Relaxed structures from a DFT study of an N vacancy near the interface of pseudomorphic Al0.25Ga0.75N on GaN(0001)

They can include metastable forms and reference structures, such as a clean host or a free molecule. Learned potentials proposed many of the starting structures, and made any amorphous part.

A periodic cell (Al20Ga140N159, charge -2, net moment 1 μB), relaxed in r2SCAN:
319
Lattice="12.7344 0 0 0 11.0283 0 0 0 25.7721" pbc="T T T"
N 0.002 1.841 0.706
N 3.185 1.84 0.659
N 6.369 1.841 0.708
N 9.554 1.84 0.661
N 1.591 4.595 0.704
N 4.778 4.596 0.708
N 7.96 4.596 0.711
N 11.146 4.596 0.706
N 0.001 7.355 0.658
N 3.185 7.357 0.707
N 6.369 7.354 0.664
N 9.552 7.355 0.708
N 1.594 10.11 0.706
N 4.774 10.11 0.706
N 7.962 10.11 0.709
N 11.143 10.11 0.703
Ga 1.598 0.923 1.332
Ga 4.771 0.923 1.333
Ga 7.965 0.924 1.334
Ga 11.139 0.923 1.333
Ga 0.002 3.677 1.345
Ga 3.184 3.671 1.332
Ga 6.368 3.678 1.347
Ga 9.553 3.671 1.335
Ga 1.587 6.437 1.331
Ga 4.781 6.438 1.335
Ga 7.955 6.438 1.337
Ga 11.149 6.437 1.333
Ga 0.001 9.186 1.332
Ga 3.184 9.192 1.346
Ga 6.367 9.186 1.335
Ga 9.552 9.191 1.345
N 1.589 0.918 3.288
N 4.769 0.918 3.288
N 7.956 0.918 3.29
N 11.136 0.918 3.288
N 3.18 3.672 3.288
N 6.363 3.674 3.298
N 9.546 3.672 3.29
N 12.73 3.674 3.296
N 1.586 6.432 3.287
N 4.773 6.432 3.29
N 7.952 6.432 3.292
N 11.14 6.432 3.288
N 3.179 9.188 3.297
N 6.363 9.186 3.29
N 9.546 9.188 3.296
N 12.73 9.185 3.288
Ga 3.179 1.836 3.933
Ga 6.362 1.835 3.931
Ga 9.545 1.836 3.934
Ga 12.729 1.835 3.929
Ga 1.589 4.593 3.928
Ga 4.77 4.593 3.932
Ga 7.954 4.593 3.933
Ga 11.137 4.593 3.929
Ga 3.179 7.348 3.931
Ga 9.546 7.349 3.931
Ga 12.73 7.348 3.932
Ga 6.362 7.35 3.937
Ga 1.586 10.107 3.929
Ga 4.771 10.108 3.93
Ga 7.953 10.107 3.931
Ga 11.138 10.107 3.928
N 3.173 1.833 5.886
N 6.356 1.834 5.886
N 9.537 1.833 5.886
N 12.723 1.833 5.883
N 1.584 4.59 5.883
N 4.766 4.59 5.887
N 7.947 4.59 5.888
N 11.131 4.59 5.884
N 3.175 7.344 5.886
N 6.356 7.347 5.891
N 9.54 7.346 5.886
N 12.725 7.343 5.885
N 1.581 10.102 5.884
N 4.766 10.105 5.884
N 7.947 10.105 5.886
N 11.131 10.102 5.882
Ga 1.58 0.912 6.523
Ga 4.764 0.913 6.526
Ga 7.945 0.914 6.529
Ga 11.129 0.912 6.52
Ga 3.174 3.671 6.527
Ga 6.355 3.67 6.532
Ga 9.54 3.671 6.526
Ga 12.725 3.673 6.522
Ga 1.583 6.426 6.527
Ga 4.765 6.426 6.532
Ga 7.948 6.428 6.529
Ga 11.131 6.427 6.526
Ga 3.176 9.183 6.524
Ga 6.355 9.186 6.53
Ga 9.538 9.184 6.526
Ga 12.722 9.182 6.52
N 1.574 0.908 8.476
N 4.76 0.911 8.479
N 7.938 0.912 8.483
N 11.121 0.908 8.471
N 3.171 3.667 8.479
N 6.351 3.667 8.491
N 9.536 3.669 8.48
N 12.723 3.674 8.477
N 1.581 6.421 8.482
N 4.763 6.421 8.487
N 7.944 6.426 8.483
N 11.127 6.424 8.48
N 3.175 9.178 8.478
N 6.35 9.184 8.484
N 9.533 9.182 8.482
N 12.716 9.175 8.471
Ga 3.168 1.829 9.116
Ga 6.346 1.827 9.132
Ga 9.531 1.83 9.116
Ga 12.71 1.832 9.102
Ga 1.584 4.584 9.128
Ga 4.756 4.584 9.134
Ga 7.945 4.589 9.125
Ga 11.128 4.587 9.121
Ga 3.171 7.341 9.126
Ga 6.352 7.346 9.125
Ga 9.537 7.343 9.122
Ga 12.722 7.338 9.119
Ga 1.575 10.09 9.103
Ga 4.76 10.106 9.128
Ga 7.941 10.102 9.124
Ga 11.128 10.1 9.114
N 12.694 1.833 11.046
N 1.569 10.075 11.047
N 3.153 1.822 11.064
N 6.334 1.825 11.09
N 9.523 1.83 11.066
N 1.589 4.577 11.086
N 4.747 4.58 11.093
N 7.944 4.591 11.08
N 11.125 4.585 11.075
N 3.168 7.337 11.08
N 6.348 7.349 11.078
N 9.535 7.34 11.078
N 12.723 7.328 11.07
N 4.756 10.113 11.085
N 7.935 10.102 11.079
N 11.126 10.096 11.067
Ga 1.545 0.891 11.657
Ga 4.732 0.92 11.749
Ga 7.935 0.913 11.72
Ga 11.114 0.908 11.705
Ga 6.351 3.669 11.715
Ga 9.535 3.665 11.718
Ga 12.722 3.665 11.706
Ga 1.581 6.413 11.73
Ga 4.76 6.423 11.726
Ga 7.939 6.43 11.723
Ga 11.129 6.421 11.719
Ga 3.167 9.181 11.708
Ga 6.341 9.188 11.73
Ga 9.531 9.182 11.705
Ga 12.714 9.166 11.708
Ga 3.166 3.639 11.752
N 1.522 0.875 13.573
N 12.732 3.666 13.649
N 9.528 9.182 13.65
N 7.962 0.934 13.673
N 11.071 0.918 13.658
N 4.681 0.956 13.724
N 3.175 3.574 13.73
N 9.541 3.634 13.677
N 6.362 3.676 13.654
N 1.562 6.42 13.691
N 4.797 6.444 13.679
N 11.161 6.435 13.676
N 7.912 6.455 13.682
N 12.703 9.114 13.662
N 3.173 9.184 13.651
N 6.336 9.169 13.689
Al 3.026 1.741 14.339
Ga 6.342 1.843 14.309
Al 9.528 1.83 14.281
Ga 12.692 1.82 14.274
Ga 1.605 4.555 14.334
Ga 4.769 4.583 14.313
Ga 7.952 4.596 14.299
Ga 11.143 4.58 14.296
Ga 3.179 7.349 14.302
Ga 9.544 7.347 14.294
Al 12.73 7.32 14.285
Al 6.351 7.364 14.29
Ga 1.557 10.073 14.276
Ga 4.742 10.135 14.335
Ga 7.941 10.111 14.298
Ga 11.127 10.093 14.286
N 9.565 1.84 16.17
N 6.456 1.915 16.243
N 12.682 1.87 16.22
N 11.209 4.571 16.249
N 4.895 4.663 16.245
N 0.02 7.302 16.176
N 6.377 7.421 16.181
N 9.566 7.392 16.249
N 1.584 10.023 16.22
N 11.107 10.074 16.241
N 1.671 4.489 16.284
N 7.97 4.61 16.253
N 3.201 7.41 16.255
N 7.995 10.105 16.252
N 4.71 10.229 16.284
Ga 1.7 0.965 16.581
Ga 11.144 0.91 16.844
Al 0.049 3.65 16.839
Al 6.411 3.708 16.847
Ga 9.581 3.67 16.845
Ga 1.633 6.389 16.849
Ga 7.955 6.469 16.85
Al 3.178 9.232 16.84
Al 9.549 9.191 16.845
Ga 12.731 9.152 16.843
Ga 7.988 0.933 16.854
Ga 4.722 1.215 16.902
Ga 3.418 3.513 16.908
Ga 11.161 6.423 16.85
Ga 4.803 6.481 16.856
Ga 6.338 9.265 16.855
N 1.677 0.966 18.698
N 0.022 3.684 18.733
N 6.393 3.695 18.746
N 3.198 9.203 18.735
N 9.56 9.198 18.738
N 8.017 0.95 18.816
N 11.13 0.94 18.804
N 9.572 3.645 18.807
N 1.574 6.461 18.806
N 4.827 6.477 18.817
N 7.939 6.468 18.811
N 11.189 6.457 18.809
N 0.009 9.158 18.803
N 6.38 9.172 18.812
N 4.781 0.95 18.869
N 3.212 3.676 18.876
Ga 0.051 1.837 19.354
Al 9.577 1.845 19.407
Al 3.204 1.855 19.399
Ga 6.396 1.862 19.424
Ga 1.607 4.603 19.405
Ga 4.809 4.618 19.426
Ga 7.977 4.606 19.408
Ga 11.173 4.592 19.403
Al 0.017 7.361 19.401
Ga 3.194 7.376 19.404
Al 6.382 7.374 19.409
Ga 9.566 7.367 19.408
Ga 1.613 10.149 19.353
Ga 4.781 10.124 19.405
Ga 7.977 10.12 19.411
Ga 11.151 10.112 19.402
N 3.191 1.844 21.3
N 9.568 1.847 21.298
N 0.02 1.879 21.337
N 0.012 7.36 21.293
N 6.382 7.365 21.3
N 1.635 10.106 21.337
N 6.389 1.89 21.384
N 1.567 4.587 21.373
N 4.83 4.592 21.386
N 7.944 4.587 21.37
N 11.19 4.582 21.365
N 3.193 7.4 21.368
N 9.564 7.398 21.368
N 4.753 10.095 21.374
N 8.005 10.099 21.372
N 11.12 10.096 21.364
Ga 1.609 0.929 21.959
Ga 4.78 0.932 21.96
Ga 7.983 0.932 21.972
Ga 11.158 0.932 21.954
Al 0.014 3.676 21.958
Ga 3.195 3.678 21.958
Al 6.385 3.688 21.979
Ga 9.566 3.676 21.968
Ga 1.596 6.444 21.966
Ga 7.965 6.447 21.97
Ga 11.163 6.443 21.964
Ga 4.793 6.452 21.971
Ga 0.017 9.194 21.952
Al 3.188 9.203 21.958
Ga 6.376 9.194 21.971
Al 9.563 9.198 21.969
N 1.633 0.943 23.921
N 4.748 0.945 23.924
N 8.004 0.944 23.929
N 11.117 0.945 23.917
N 3.192 3.641 23.922
N 9.559 3.64 23.926
N 0.007 3.676 23.855
N 6.378 3.683 23.87
N 1.563 6.459 23.925
N 4.817 6.463 23.929
N 7.931 6.459 23.928
N 11.185 6.457 23.923
N 0.008 9.155 23.916
N 3.186 9.197 23.856
N 6.374 9.155 23.929
N 9.558 9.195 23.862
Ga 0.008 1.845 24.525
Al 3.19 1.843 24.53
Ga 6.374 1.847 24.527
Al 9.561 1.842 24.534
Ga 1.595 4.596 24.521
Ga 4.785 4.599 24.526
Ga 7.964 4.599 24.531
Ga 11.156 4.596 24.524
Al 0.007 7.358 24.532
Ga 3.188 7.364 24.525
Al 6.374 7.358 24.539
Ga 9.559 7.361 24.527
Ga 1.601 10.113 24.524
Ga 4.775 10.113 24.523
Ga 7.97 10.111 24.529
Ga 11.148 10.112 24.521

A periodic cell (Al20Ga140N159, charge -4, net moment 1 μB), relaxed in r2SCAN:
319
Lattice="12.7344 0 0 0 11.0283 0 0 0 25.7721" pbc="T T T"
N 3.181 1.835 0.651
N 6.364 1.837 0.699
N 9.548 1.835 0.658
N 12.732 1.837 0.7
N 1.588 4.59 0.701
N 4.774 4.59 0.7
N 7.954 4.59 0.701
N 11.141 4.591 0.703
N 3.181 7.349 0.701
N 6.364 7.348 0.655
N 12.732 7.347 0.657
N 9.548 7.351 0.705
N 1.591 10.105 0.701
N 4.772 10.105 0.702
N 7.958 10.105 0.704
N 11.138 10.104 0.706
Ga 1.595 0.919 1.328
Ga 4.767 0.92 1.328
Ga 7.961 0.919 1.331
Ga 11.136 0.92 1.331
Ga 3.181 3.666 1.328
Ga 6.364 3.673 1.342
Ga 9.548 3.667 1.332
Ga 12.732 3.672 1.343
Ga 1.585 6.432 1.331
Ga 4.778 6.432 1.33
Ga 7.951 6.433 1.331
Ga 11.146 6.433 1.333
Ga 3.181 9.187 1.34
Ga 6.364 9.181 1.331
Ga 9.548 9.187 1.347
Ga 12.733 9.181 1.331
N 1.594 0.922 3.284
N 4.774 0.922 3.284
N 7.962 0.922 3.286
N 11.141 0.922 3.287
N 0 3.677 3.294
N 3.184 3.675 3.284
N 6.368 3.678 3.293
N 9.551 3.675 3.287
N 1.59 6.436 3.286
N 4.778 6.436 3.285
N 7.958 6.436 3.286
N 11.145 6.436 3.287
N 0 9.19 3.287
N 3.184 9.192 3.292
N 6.368 9.19 3.286
N 9.551 9.192 3.297
Ga 0.001 1.839 3.93
Ga 3.184 1.84 3.932
Ga 6.367 1.839 3.929
Ga 9.552 1.84 3.935
Ga 1.593 4.597 3.929
Ga 4.775 4.598 3.928
Ga 7.96 4.598 3.929
Ga 11.142 4.597 3.931
Ga 0 7.355 3.934
Ga 3.184 7.355 3.928
Ga 6.368 7.355 3.933
Ga 9.551 7.353 3.932
Ga 1.591 10.112 3.929
Ga 4.776 10.112 3.929
Ga 7.958 10.112 3.931
Ga 11.144 10.112 3.933
N 0.001 1.843 5.884
N 3.184 1.845 5.884
N 6.369 1.843 5.883
N 9.553 1.845 5.888
N 1.591 4.603 5.884
N 4.776 4.603 5.882
N 7.962 4.602 5.883
N 11.143 4.602 5.885
N -0.001 7.362 5.887
N 3.184 7.362 5.882
N 6.369 7.36 5.885
N 9.552 7.359 5.886
N 1.592 10.117 5.884
N 4.776 10.116 5.884
N 7.96 10.117 5.886
N 11.144 10.117 5.888
Ga 1.593 0.926 6.529
Ga 4.777 0.926 6.527
Ga 7.961 0.926 6.53
Ga 11.146 0.927 6.533
Ga 0 3.681 6.528
Ga 3.185 3.684 6.525
Ga 6.37 3.682 6.524
Ga 9.552 3.683 6.53
Ga 1.593 6.442 6.524
Ga 4.776 6.443 6.523
Ga 7.961 6.44 6.528
Ga 11.144 6.44 6.53
Ga 0.003 9.2 6.533
Ga 3.184 9.2 6.53
Ga 6.368 9.199 6.529
Ga 9.553 9.198 6.53
N 1.597 0.932 8.48
N 4.78 0.931 8.478
N 7.965 0.93 8.483
N 11.151 0.931 8.488
N 0.001 3.682 8.482
N 3.188 3.69 8.476
N 6.375 3.685 8.476
N 9.555 3.686 8.483
N 1.595 6.45 8.475
N 7.963 6.443 8.481
N 11.147 6.444 8.483
N 4.779 6.45 8.473
N 0.007 9.207 8.487
N 3.185 9.207 8.486
N 6.371 9.204 8.482
N 9.556 9.201 8.486
Ga 0.011 1.845 9.139
Ga 6.37 1.848 9.127
Ga 9.557 1.848 9.129
Ga 3.188 1.85 9.122
Ga 1.592 4.612 9.113
Ga 4.784 4.612 9.11
Ga 7.964 4.605 9.125
Ga 11.146 4.605 9.127
Ga 0.004 7.367 9.124
Ga 3.187 7.366 9.122
Ga 6.371 7.365 9.121
Ga 9.555 7.361 9.127
Ga 1.596 10.131 9.14
Ga 4.78 10.125 9.13
Ga 7.962 10.122 9.127
Ga 11.148 10.123 9.131
N 0.019 1.844 11.095
N 6.37 1.848 11.076
N 9.558 1.849 11.079
N 3.192 1.863 11.064
N 1.584 4.622 11.055
N 4.792 4.622 11.052
N 7.967 4.608 11.078
N 11.143 4.609 11.08
N 0.001 7.375 11.072
N 3.186 7.369 11.072
N 6.373 7.37 11.069
N 9.554 7.363 11.08
N 1.596 10.145 11.096
N 4.781 10.131 11.08
N 7.962 10.126 11.079
N 11.148 10.127 11.083
Ga 4.769 0.945 11.744
Ga 7.96 0.935 11.732
Ga 11.154 0.936 11.736
Ga 0.007 3.688 11.715
Ga 3.189 3.711 11.686
Ga 6.367 3.688 11.711
Ga 9.555 3.685 11.726
Ga 7.959 6.445 11.722
Ga 11.15 6.447 11.723
Ga 1.593 6.453 11.718
Ga 4.78 6.451 11.719
Ga 0.008 9.212 11.73
Ga 3.187 9.209 11.718
Ga 6.369 9.206 11.723
Ga 9.555 9.204 11.714
Ga 1.628 0.956 11.779
N 3.189 3.726 13.599
N 6.369 3.684 13.649
N 7.992 0.948 13.685
N 4.736 0.963 13.692
N 11.128 0.95 13.69
N 9.554 3.645 13.681
N 0.002 3.684 13.651
N 1.556 6.485 13.666
N 4.814 6.482 13.668
N 7.932 6.456 13.678
N 11.177 6.46 13.68
N 0.006 9.18 13.681
N 3.185 9.208 13.652
N 6.376 9.167 13.672
N 9.556 9.198 13.659
N 1.684 0.988 13.752
Ga 6.351 1.845 14.335
Al 9.556 1.841 14.294
Ga 0.033 1.85 14.345
Ga 1.591 4.623 14.293
Ga 4.777 4.619 14.301
Ga 7.954 4.593 14.3
Ga 11.15 4.596 14.302
Al 0.001 7.374 14.288
Ga 3.185 7.372 14.298
Al 6.371 7.366 14.286
Ga 9.552 7.358 14.299
Ga 1.608 10.139 14.33
Ga 4.775 10.127 14.311
Ga 7.96 10.12 14.301
Ga 11.148 10.123 14.305
Al 3.237 1.985 14.445
N 9.545 1.821 16.182
N 4.83 4.618 16.24
N 1.485 4.654 16.229
N 6.389 7.337 16.173
N 3.176 7.38 16.25
N 12.703 7.361 16.175
N 4.776 9.981 16.24
N 6.343 1.849 16.271
N 0.012 1.851 16.279
N 7.925 4.556 16.253
N 11.157 4.561 16.255
N 9.546 7.378 16.255
N 1.594 10.033 16.259
N 7.998 10.083 16.254
N 11.097 10.088 16.258
Ga 3.119 3.5 16.602
Ga 4.516 0.873 16.794
Ga 9.542 3.648 16.848
Al 0.01 3.658 16.838
Al 6.334 3.652 16.833
Ga 4.778 6.433 16.842
Ga 7.949 6.412 16.845
Ga 11.146 6.42 16.845
Ga 1.57 6.452 16.845
Al 3.178 9.182 16.843
Al 9.547 9.184 16.849
Ga 1.821 0.929 16.895
Ga 7.934 0.919 16.85
Ga 11.154 0.921 16.853
Ga 6.382 9.161 16.85
Ga 12.72 9.183 16.854
N 3.175 3.591 18.721
N 6.364 3.661 18.733
N 12.721 3.66 18.739
N 3.175 9.172 18.745
N 9.545 9.175 18.744
N 4.745 0.912 18.83
N 7.989 0.921 18.814
N 11.092 0.922 18.818
N 9.543 3.622 18.812
N 1.552 6.441 18.811
N 4.803 6.441 18.808
N 7.922 6.435 18.809
N 11.167 6.436 18.81
N 6.37 9.13 18.816
N 12.717 9.129 18.82
N 1.584 0.899 18.899
Ga 4.746 4.556 19.347
Al 3.171 1.811 19.375
Ga 6.349 1.822 19.382
Al 9.54 1.822 19.404
Ga 12.721 1.826 19.407
Ga 1.605 4.556 19.351
Ga 7.94 4.572 19.399
Ga 11.145 4.574 19.401
Ga 3.179 7.343 19.4
Al 6.36 7.333 19.403
Ga 9.544 7.343 19.403
Al 12.727 7.332 19.405
Ga 1.584 10.081 19.417
Ga 4.766 10.095 19.395
Ga 7.957 10.094 19.406
Ga 11.132 10.094 19.41
N 3.18 1.829 21.289
N 9.543 1.826 21.298
N 1.556 4.56 21.34
N 4.799 4.56 21.337
N 6.364 7.337 21.295
N 12.726 7.336 21.298
N 6.365 1.866 21.363
N 12.717 1.869 21.38
N 7.92 4.564 21.364
N 11.168 4.566 21.366
N 3.179 7.375 21.366
N 9.545 7.379 21.367
N 1.618 10.063 21.386
N 4.737 10.071 21.369
N 7.987 10.078 21.371
N 11.102 10.078 21.374
Ga 1.593 0.911 21.943
Ga 4.762 0.912 21.946
Ga 3.178 3.655 21.947
Al 6.355 3.664 21.949
Ga 4.775 6.414 21.949
Ga 7.955 0.914 21.961
Ga 11.129 0.913 21.968
Ga 9.544 3.656 21.961
Al 12.733 3.668 21.956
Ga 1.582 6.415 21.95
Ga 7.946 6.423 21.962
Ga 11.142 6.424 21.964
Al 3.18 9.172 21.968
Ga 6.36 9.169 21.961
Al 9.544 9.179 21.968
Ga 12.728 9.167 21.969
N 6.361 3.669 23.849
N 1.623 0.931 23.914
N 4.736 0.93 23.915
N 7.99 0.931 23.922
N 11.101 0.93 23.927
N 3.179 3.628 23.914
N 9.546 3.627 23.922
N 12.732 3.672 23.854
N 1.552 6.443 23.915
N 4.808 6.443 23.914
N 7.92 6.445 23.922
N 11.173 6.445 23.923
N 6.364 9.14 23.922
N 12.728 9.139 23.928
N 3.182 9.179 23.862
N 9.546 9.181 23.861
Al 3.179 1.83 24.521
Ga 6.361 1.836 24.516
Al 9.546 1.83 24.533
Ga 12.733 1.836 24.516
Ga 1.586 4.585 24.52
Ga 4.774 4.584 24.517
Ga 7.949 4.583 24.52
Ga 11.143 4.584 24.522
Ga 3.18 7.345 24.519
Al 6.362 7.343 24.528
Ga 9.546 7.348 24.525
Al 12.732 7.342 24.531
Ga 1.593 10.101 24.518
Ga 4.768 10.101 24.52
Ga 7.958 10.1 24.524
Ga 11.134 10.099 24.527

A periodic cell (Al20Ga140N159, charge -4, net moment 1 μB), relaxed in r2SCAN:
319
Lattice="12.7344 0 0 0 11.0283 0 0 0 25.7721" pbc="T T T"
N 3.178 1.839 0.651
N 6.362 1.841 0.7
N 9.544 1.839 0.657
N 12.729 1.841 0.702
N 1.585 4.595 0.703
N 4.772 4.595 0.699
N 7.951 4.595 0.702
N 11.138 4.595 0.706
N 3.179 7.355 0.702
N 6.362 7.354 0.653
N 9.545 7.355 0.705
N 12.729 7.352 0.659
N 1.589 10.109 0.7
N 4.769 10.109 0.701
N 7.955 10.109 0.701
N 11.135 10.109 0.706
Ga 1.593 0.923 1.328
Ga 4.765 0.923 1.328
Ga 7.958 0.923 1.331
Ga 11.133 0.923 1.331
Ga 3.179 3.67 1.328
Ga 6.361 3.677 1.342
Ga 9.545 3.671 1.332
Ga 12.73 3.676 1.343
Ga 1.583 6.437 1.332
Ga 4.776 6.436 1.328
Ga 7.948 6.437 1.331
Ga 11.143 6.437 1.335
Ga 3.179 9.191 1.342
Ga 6.362 9.185 1.33
Ga 9.545 9.191 1.345
Ga 12.731 9.185 1.332
N 1.595 0.92 3.284
N 4.775 0.92 3.284
N 7.963 0.92 3.286
N 11.143 0.92 3.287
N 0.001 3.676 3.295
N 3.184 3.674 3.284
N 6.368 3.676 3.292
N 9.553 3.674 3.287
N 1.591 6.434 3.287
N 4.778 6.434 3.284
N 7.959 6.434 3.286
N 11.146 6.434 3.289
N 0.002 9.188 3.287
N 3.185 9.19 3.293
N 6.369 9.187 3.285
N 9.553 9.19 3.295
Ga 0.002 1.837 3.93
Ga 3.185 1.838 3.932
Ga 6.369 1.837 3.928
Ga 9.554 1.838 3.934
Ga 1.594 4.595 3.931
Ga 4.775 4.596 3.927
Ga 7.962 4.595 3.929
Ga 11.144 4.595 3.932
Ga 0.002 7.353 3.936
Ga 3.185 7.351 3.929
Ga 6.368 7.351 3.932
Ga 9.552 7.351 3.932
Ga 1.592 10.11 3.929
Ga 4.777 10.109 3.928
Ga 7.96 10.109 3.929
Ga 11.146 10.11 3.932
N 0.006 1.838 5.885
N 3.189 1.838 5.884
N 6.374 1.837 5.882
N 9.559 1.838 5.887
N 1.596 4.595 5.885
N 4.779 4.595 5.881
N 7.966 4.595 5.883
N 11.149 4.595 5.888
N 6.372 7.35 5.884
N 0.005 7.353 5.89
N 3.187 7.351 5.883
N 9.557 7.351 5.886
N 1.596 10.11 5.883
N 4.78 10.107 5.883
N 7.965 10.108 5.882
N 11.15 10.11 5.887
Ga 1.598 0.918 6.529
Ga 4.782 0.918 6.525
Ga 7.967 0.917 6.524
Ga 11.152 0.919 6.533
Ga 0.007 3.674 6.533
Ga 3.189 3.676 6.527
Ga 6.373 3.677 6.523
Ga 9.557 3.676 6.529
Ga 1.598 6.432 6.531
Ga 4.779 6.432 6.527
Ga 7.965 6.432 6.528
Ga 11.149 6.432 6.531
Ga 0.008 9.191 6.533
Ga 3.187 9.189 6.527
Ga 6.374 9.188 6.523
Ga 9.558 9.19 6.529
N 1.605 0.918 8.48
N 4.79 0.916 8.476
N 7.978 0.915 8.474
N 11.162 0.919 8.487
N 0.013 3.671 8.49
N 3.195 3.675 8.478
N 6.379 3.679 8.475
N 9.563 3.675 8.482
N 1.602 6.431 8.484
N 4.784 6.431 8.479
N 7.971 6.431 8.481
N 11.155 6.432 8.485
N 0.016 9.192 8.488
N 3.189 9.188 8.481
N 6.383 9.184 8.474
N 9.566 9.188 8.484
Ga 0.021 1.833 9.141
Ga 3.196 1.837 9.121
Ga 6.386 1.838 9.109
Ga 9.567 1.836 9.123
Ga 1.606 4.593 9.131
Ga 4.784 4.594 9.125
Ga 7.971 4.593 9.124
Ga 11.155 4.594 9.129
Ga 3.194 7.35 9.127
Ga 6.377 7.347 9.122
Ga 9.562 7.349 9.126
Ga 0.013 7.353 9.128
Ga 1.604 10.116 9.138
Ga 4.788 10.102 9.112
Ga 7.97 10.107 9.121
Ga 11.158 10.109 9.13
N 0.034 1.829 11.098
N 3.208 1.836 11.063
N 6.399 1.84 11.05
N 9.575 1.836 11.072
N 1.609 4.593 11.082
N 4.784 4.592 11.074
N 7.975 4.593 11.077
N 11.154 4.596 11.082
N 3.195 7.347 11.078
N 6.378 7.342 11.07
N 9.563 7.347 11.08
N 0.013 7.358 11.078
N 1.607 10.127 11.094
N 4.793 10.091 11.054
N 7.972 10.106 11.072
N 11.161 10.11 11.082
Ga 4.808 0.908 11.683
Ga 7.978 0.918 11.717
Ga 11.166 0.92 11.731
Ga 0.016 3.674 11.721
Ga 3.2 3.661 11.741
Ga 6.376 3.672 11.71
Ga 9.564 3.671 11.725
Ga 1.604 6.431 11.728
Ga 4.784 6.425 11.73
Ga 7.968 6.428 11.722
Ga 11.159 6.435 11.726
Ga 0.022 9.197 11.735
Ga 3.197 9.19 11.715
Ga 6.381 9.18 11.715
Ga 9.566 9.189 11.711
Ga 1.642 0.935 11.778
N 4.821 0.899 13.596
N 6.372 3.672 13.648
N 8.022 0.927 13.667
N 11.139 0.937 13.682
N 3.195 3.624 13.688
N 9.56 3.636 13.68
N 0.007 3.676 13.657
N 4.81 6.442 13.684
N 7.939 6.44 13.678
N 1.567 6.457 13.677
N 11.185 6.454 13.683
N 6.393 9.131 13.664
N 0.022 9.17 13.688
N 3.192 9.191 13.651
N 9.568 9.185 13.655
N 1.697 0.97 13.752
Ga 0.035 1.842 14.332
Ga 6.388 1.827 14.299
Al 9.57 1.831 14.288
Ga 1.602 4.593 14.313
Ga 4.768 4.575 14.334
Ga 7.957 4.582 14.3
Ga 11.154 4.592 14.304
Al 6.373 7.336 14.287
Ga 9.557 7.349 14.298
Al 0.012 7.365 14.292
Ga 3.189 7.357 14.305
Ga 1.622 10.137 14.345
Ga 4.798 10.095 14.291
Ga 7.97 10.102 14.292
Ga 11.158 10.113 14.304
Al 3.337 1.818 14.437
N 9.539 1.83 16.175
N 6.406 1.866 16.239
N 1.463 4.669 16.241
N 6.371 7.318 16.175
N 12.707 7.393 16.18
N 4.782 9.99 16.227
N 7.997 10.077 16.246
N 12.667 1.887 16.261
N 4.76 4.557 16.272
N 7.909 4.565 16.252
N 11.138 4.587 16.258
N 3.168 7.398 16.256
N 9.54 7.385 16.254
N 1.618 10.134 16.28
N 11.097 10.095 16.257
Ga 4.586 0.947 16.603
Ga 7.948 0.914 16.845
Ga 2.993 3.477 16.794
Al 6.323 3.653 16.833
Ga 9.528 3.657 16.846
Al 12.711 3.683 16.846
Ga 4.755 6.409 16.844
Ga 7.943 6.417 16.848
Ga 11.145 6.444 16.848
Al 3.18 9.216 16.839
Ga 6.374 9.155 16.844
Al 9.547 9.187 16.846
Ga 11.123 0.925 16.854
Ga 1.715 1.128 16.903
Ga 1.563 6.471 16.851
Ga 0.009 9.227 16.854
N 4.697 0.954 18.726
N 6.349 3.679 18.733
N 12.708 3.681 18.747
N 3.164 9.193 18.739
N 9.538 9.188 18.742
N 7.972 0.933 18.809
N 11.078 0.938 18.819
N 9.53 3.636 18.811
N 3.16 3.655 18.829
N 7.913 6.45 18.811
N 1.54 6.467 18.817
N 4.795 6.461 18.809
N 11.159 6.454 18.812
N 6.359 9.152 18.809
N 12.711 9.152 18.818
N 1.569 0.927 18.903
Al 3.154 1.843 19.377
Ga 6.314 1.831 19.351
Al 9.523 1.836 19.405
Ga 12.702 1.847 19.42
Ga 1.573 4.597 19.395
Ga 4.75 4.59 19.379
Ga 7.928 4.585 19.399
Ga 11.128 4.593 19.404
Ga 3.172 7.367 19.399
Al 6.35 7.355 19.399
Ga 9.535 7.358 19.404
Al 12.717 7.357 19.407
Ga 1.577 10.107 19.408
Ga 4.75 10.141 19.352
Ga 7.947 10.107 19.401
Ga 11.123 10.11 19.41
N 3.173 1.841 21.291
N 9.531 1.84 21.298
N 6.348 1.875 21.34
N 6.355 7.354 21.293
N 12.717 7.354 21.3
N 4.729 10.096 21.341
N 12.705 1.886 21.388
N 1.538 4.582 21.37
N 4.798 4.58 21.36
N 7.911 4.577 21.364
N 11.156 4.58 21.369
N 3.172 7.392 21.367
N 9.536 7.393 21.368
N 1.61 10.08 21.382
N 7.98 10.091 21.366
N 11.094 10.092 21.374
Ga 1.585 0.925 21.944
Ga 4.753 0.925 21.948
Ga 3.171 3.67 21.946
Al 6.349 3.672 21.949
Ga 6.347 9.189 21.949
Ga 7.94 0.927 21.951
Ga 11.116 0.926 21.97
Ga 9.534 3.67 21.963
Al 12.718 3.683 21.97
Ga 1.573 6.44 21.961
Ga 4.769 6.435 21.956
Ga 7.937 6.437 21.961
Ga 11.134 6.439 21.966
Al 3.176 9.193 21.957
Al 9.536 9.192 21.967
Ga 12.721 9.184 21.969
N 6.358 3.674 23.849
N 1.616 0.942 23.915
N 4.731 0.94 23.915
N 7.982 0.941 23.916
N 11.094 0.939 23.929
N 3.173 3.638 23.915
N 9.54 3.636 23.923
N 12.723 3.681 23.864
N 1.547 6.457 23.923
N 4.802 6.455 23.919
N 7.914 6.454 23.921
N 11.167 6.455 23.925
N 3.179 9.192 23.855
N 6.357 9.151 23.914
N 9.54 9.19 23.86
N 12.723 9.15 23.928
Al 3.174 1.84 24.522
Ga 6.355 1.843 24.518
Al 9.538 1.839 24.531
Ga 12.726 1.844 24.519
Ga 1.581 4.595 24.521
Ga 4.769 4.592 24.515
Ga 7.942 4.592 24.52
Ga 11.135 4.595 24.527
Ga 3.176 7.359 24.52
Al 6.357 7.354 24.527
Ga 9.54 7.357 24.525
Al 12.726 7.353 24.534
Ga 1.589 10.11 24.516
Ga 4.763 10.11 24.519
Ga 7.951 10.109 24.519
Ga 11.128 10.107 24.527
